Relaxed structures from a DFT study of GaCl adsorbed on α-cristobalite SiO2(101) with 4.9 single silanols per nm²

They can include metastable forms and reference structures, such as a clean host or a free molecule. Learned potentials proposed many of the starting structures, and made any amorphous part.

A slab (ClGaH16O64Si32), relaxed in r2SCAN+rVV10 with the first 40 atoms held:
114
Lattice="12.8567 0 0 -2.0524 12.6918 0 0 0 25" pbc="T T F"
H 7.08 2.814 5
H 3.353 5.987 5
H -0.375 9.16 5
H 8.755 12.333 5
H 1.73 0.184 5.474
H 10.859 3.357 5.474
H 7.132 6.53 5.474
H 3.405 9.703 5.474
O 5.86 1.102 6.332
O 2.133 4.275 6.332
O 11.262 7.448 6.332
O 7.535 10.621 6.332
Si 6.589 2.542 6.355
Si 2.862 5.715 6.355
Si -0.866 8.888 6.355
Si 8.264 12.061 6.355
Si 2.254 0.294 6.843
O 9.267 0.518 6.773
Si 11.383 3.467 6.843
O 5.539 3.691 6.773
Si 7.656 6.64 6.843
O 1.812 6.864 6.773
Si 3.929 9.813 6.843
O 10.941 10.037 6.773
O 0 2.816 6.898
O 9.129 5.989 6.898
O 5.402 9.162 6.898
O 1.675 12.335 6.898
Si 5.232 0.017 7.345
O 2.383 1.84 7.29
Si 1.505 3.19 7.345
O 11.512 5.013 7.29
Si 10.634 6.363 7.345
O 7.785 8.186 7.29
Si 6.907 9.536 7.345
O 4.058 11.358 7.29
O 7.806 2.577 7.414
O 4.078 5.75 7.414
O 0.351 8.923 7.414
O 9.48 12.096 7.414
Si 10.775 11.238 7.849
Si 9.107 1.718 7.854
O 10.408 2.676 7.863
Si 5.378 4.892 7.856
O 6.68 5.847 7.863
Si 1.651 8.066 7.854
O 2.952 9.022 7.864
O -0.773 12.187 7.865
O 5.241 0.622 8.845
O 1.513 3.837 8.819
O 10.656 7.009 8.821
O 6.956 10.182 8.816
O 10.535 10.665 9.339
O 8.931 1.147 9.355
O 5.192 4.334 9.362
O 1.465 7.511 9.362
O 9.211 5.335 10.233
O 5.458 8.526 10.198
Si 6.26 9.934 10.24
Si 4.591 0.419 10.307
O 0.098 2.15 10.251
Si 0.854 3.583 10.265
Si 9.984 6.757 10.261
O 1.69 11.727 10.325
O 5.25 11.154 10.546
O 3.619 1.661 10.644
O -0.176 4.78 10.607
O 8.957 7.958 10.594
Si 9.405 1.355 10.893
Si 5.67 4.555 10.898
Si 1.927 7.708 10.903
Si 11.029 10.847 10.867
O -0.363 10.194 11.039
O 10.879 0.75 11.145
O 7.139 3.942 11.142
O 3.409 7.124 11.148
O 9.509 2.92 11.272
O 5.789 6.126 11.263
O 2.02 9.272 11.314
O -1.665 12.406 11.267
O 5.753 0.379 11.435
Si 12.431 1.109 11.389
O 2.026 3.629 11.372
Si 8.689 4.305 11.381
O 11.146 6.785 11.387
Si 4.958 7.503 11.36
O 7.398 9.939 11.39
Si 1.151 10.624 11.381
Si -0.397 5.913 11.748
Si 8.718 9.073 11.746
Si 5.048 12.236 11.738
O 8.349 0.563 11.829
Si 3.35 2.793 11.78
O 0.884 6.897 11.834
O 9.986 10.075 11.833
O 4.62 3.792 11.861
O 8.92 5.002 12.836
O 5.208 8.235 12.8
O -0.188 1.778 12.852
O 1.322 11.199 12.906
H 5.162 10.472 13.088
O 4.857 11.391 13.132
H 1.102 12.12 13.094
H 0.722 1.782 13.182
O 2.939 2.109 13.186
H 9.817 4.94 13.192
O -0.764 5.217 13.173
H 6.095 8.126 13.174
O 8.363 8.348 13.159
H 8.746 7.48 13.328
H -0.308 4.406 13.418
H 3.603 1.703 13.785
Ga 3.025 10.895 14.773
Cl 4.772 0.523 14.988

A slab (ClGaH16O64Si32), relaxed in r2SCAN+rVV10 with the first 40 atoms held:
114
Lattice="12.8567 0 0 -2.0524 12.6918 0 0 0 25" pbc="T T F"
H 7.08 2.814 5
H 3.353 5.987 5
H -0.375 9.16 5
H 8.755 12.333 5
H 1.73 0.184 5.474
H 10.859 3.357 5.474
H 7.132 6.53 5.474
H 3.405 9.703 5.474
O 5.86 1.102 6.332
O 2.133 4.275 6.332
O 11.262 7.448 6.332
O 7.535 10.621 6.332
Si 6.589 2.542 6.355
Si 2.862 5.715 6.355
Si -0.866 8.888 6.355
Si 8.264 12.061 6.355
Si 2.254 0.294 6.843
O 9.267 0.518 6.773
Si 11.383 3.467 6.843
O 5.539 3.691 6.773
Si 7.656 6.64 6.843
O 1.812 6.864 6.773
Si 3.929 9.813 6.843
O 10.941 10.037 6.773
O 0 2.816 6.898
O 9.129 5.989 6.898
O 5.402 9.162 6.898
O 1.675 12.335 6.898
Si 5.232 0.017 7.345
O 2.383 1.84 7.29
Si 1.505 3.19 7.345
O 11.512 5.013 7.29
Si 10.634 6.363 7.345
O 7.785 8.186 7.29
Si 6.907 9.536 7.345
O 4.058 11.358 7.29
O 7.806 2.577 7.414
O 4.078 5.75 7.414
O 0.351 8.923 7.414
O 9.48 12.096 7.414
Si 1.654 8.067 7.849
Si 9.105 1.72 7.852
O 10.41 2.671 7.866
Si 5.373 4.891 7.851
O 6.681 5.841 7.865
O 2.953 9.025 7.861
Si 10.78 11.236 7.851
O -0.777 12.195 7.864
O 5.268 0.665 8.82
O 1.498 3.824 8.83
O 10.671 6.976 8.838
O 6.94 10.179 8.823
O 5.131 4.322 9.342
O 1.485 7.496 9.346
O 10.589 10.645 9.342
O 8.913 1.156 9.357
O 5.525 8.482 10.235
O 1.732 11.703 10.209
Si 4.589 0.415 10.256
O 0.069 2.203 10.319
Si 0.863 3.623 10.297
O 9.198 5.331 10.26
Si 10.015 6.731 10.29
Si 6.286 9.91 10.269
O 3.579 1.624 10.596
O 9.004 7.955 10.604
O 5.255 11.107 10.61
O -0.139 4.829 10.657
Si 9.367 1.353 10.896
Si 5.653 4.498 10.865
Si 1.971 7.731 10.874
Si 11.075 10.851 10.873
O 7.122 3.851 10.999
O 3.437 7.106 11.124
O -0.304 10.257 11.114
O 10.842 0.736 11.153
O 2.105 9.303 11.227
O -1.678 12.427 11.221
O 9.483 2.905 11.326
O 5.798 6.057 11.268
Si 1.238 10.656 11.35
O 5.746 0.403 11.388
Si 12.395 1.099 11.367
O 2.049 3.62 11.39
Si 8.634 4.286 11.364
O 11.152 6.74 11.437
Si 4.988 7.45 11.374
O 7.45 9.941 11.392
O 8.331 0.545 11.843
Si 3.349 2.736 11.753
O 4.634 3.715 11.847
Si -0.332 5.957 11.822
O 0.902 6.999 11.823
Si 8.767 9.07 11.753
O 10.033 10.079 11.838
Si 5.01 12.229 11.751
O 8.759 5.023 12.803
O 5.218 8.143 12.832
O 1.446 11.352 12.811
O 12.547 1.676 12.902
H 0.572 1.952 13.196
O 2.979 2.001 13.157
H 6.116 8.082 13.186
O 8.422 8.349 13.169
H 2.336 11.284 13.181
O 4.674 11.513 13.173
H 3.307 1.105 13.291
O -0.364 5.337 13.3
H 8.81 7.482 13.33
H 5.015 10.623 13.314
H 9.108 4.5 13.545
H 11.807 4.735 13.62
Ga 10.782 1.107 14.495
Cl 10.455 3.389 14.872

A slab (ClGaH16O64Si32), relaxed in r2SCAN+rVV10 with the first 40 atoms held:
114
Lattice="12.8567 0 0 -2.0524 12.6918 0 0 0 25" pbc="T T F"
H 7.08 2.814 5
H 3.353 5.987 5
H -0.375 9.16 5
H 8.755 12.333 5
H 1.73 0.184 5.474
H 10.859 3.357 5.474
H 7.132 6.53 5.474
H 3.405 9.703 5.474
O 5.86 1.102 6.332
O 2.133 4.275 6.332
O 11.262 7.448 6.332
O 7.535 10.621 6.332
Si 6.589 2.542 6.355
Si 2.862 5.715 6.355
Si -0.866 8.888 6.355
Si 8.264 12.061 6.355
Si 2.254 0.294 6.843
O 9.267 0.518 6.773
Si 11.383 3.467 6.843
O 5.539 3.691 6.773
Si 7.656 6.64 6.843
O 1.812 6.864 6.773
Si 3.929 9.813 6.843
O 10.941 10.037 6.773
O 0 2.816 6.898
O 9.129 5.989 6.898
O 5.402 9.162 6.898
O 1.675 12.335 6.898
Si 5.232 0.017 7.345
O 2.383 1.84 7.29
Si 1.505 3.19 7.345
O 11.512 5.013 7.29
Si 10.634 6.363 7.345
O 7.785 8.186 7.29
Si 6.907 9.536 7.345
O 4.058 11.358 7.29
O 7.806 2.577 7.414
O 4.078 5.75 7.414
O 0.351 8.923 7.414
O 9.48 12.096 7.414
Si 9.108 1.721 7.849
O 10.408 2.677 7.863
Si 5.378 4.892 7.854
O 6.679 5.849 7.863
Si 1.649 8.065 7.853
O 2.953 9.019 7.865
Si 10.776 11.237 7.85
O -0.774 12.188 7.864
O 5.261 0.629 8.839
O 1.532 3.834 8.823
O 10.668 7.012 8.818
O 6.911 10.166 8.832
O 8.937 1.147 9.347
O 10.536 10.665 9.339
O 5.194 4.319 9.354
O 1.453 7.495 9.353
O 0.121 2.144 10.242
O 9.184 5.362 10.214
Si 4.596 0.396 10.288
Si 0.876 3.576 10.269
Si 9.984 6.769 10.253
O 5.462 8.542 10.302
Si 6.266 9.951 10.291
O 1.722 11.693 10.275
O 3.6 1.626 10.607
O -0.158 4.769 10.609
O 8.975 7.983 10.577
O 5.269 11.173 10.633
Si 9.433 1.386 10.871
Si 5.675 4.526 10.889
Si 1.916 7.691 10.892
Si 11.051 10.844 10.863
O -0.339 10.192 11.008
O 10.895 0.761 11.127
O 7.15 3.923 11.131
O 3.391 7.078 11.128
O 9.551 2.955 11.227
O 5.781 6.097 11.26
O 2.036 9.252 11.294
O -1.651 12.403 11.256
O 5.747 0.396 11.427
Si 12.45 1.104 11.377
O 2.041 3.611 11.392
Si 8.696 4.317 11.359
O 11.14 6.764 11.385
Si 4.931 7.458 11.382
O 7.436 9.959 11.404
Si 1.175 10.62 11.361
Si -0.401 5.898 11.748
O 8.369 0.635 11.826
Si 3.36 2.746 11.754
O 4.63 3.744 11.843
O 0.872 6.895 11.835
Si 8.748 9.077 11.755
O 10.022 10.072 11.842
Si 5.066 12.308 11.775
O -0.178 1.78 12.841
O 8.922 5 12.82
O 1.312 11.323 12.821
O 5.087 8.088 12.89
H 0.722 1.729 13.19
O 3.004 2.024 13.169
H 9.82 4.944 13.175
O -0.759 5.187 13.167
O 8.405 8.331 13.151
O 4.862 11.634 13.242
H 8.752 7.446 13.303
H 5.978 8.202 13.264
H 3.436 1.185 13.363
H -0.353 4.336 13.361
H 1.711 10.786 13.521
H 5.633 11.431 13.795
Ga 3.853 9.532 14.391
Cl 5.921 9.729 15.359
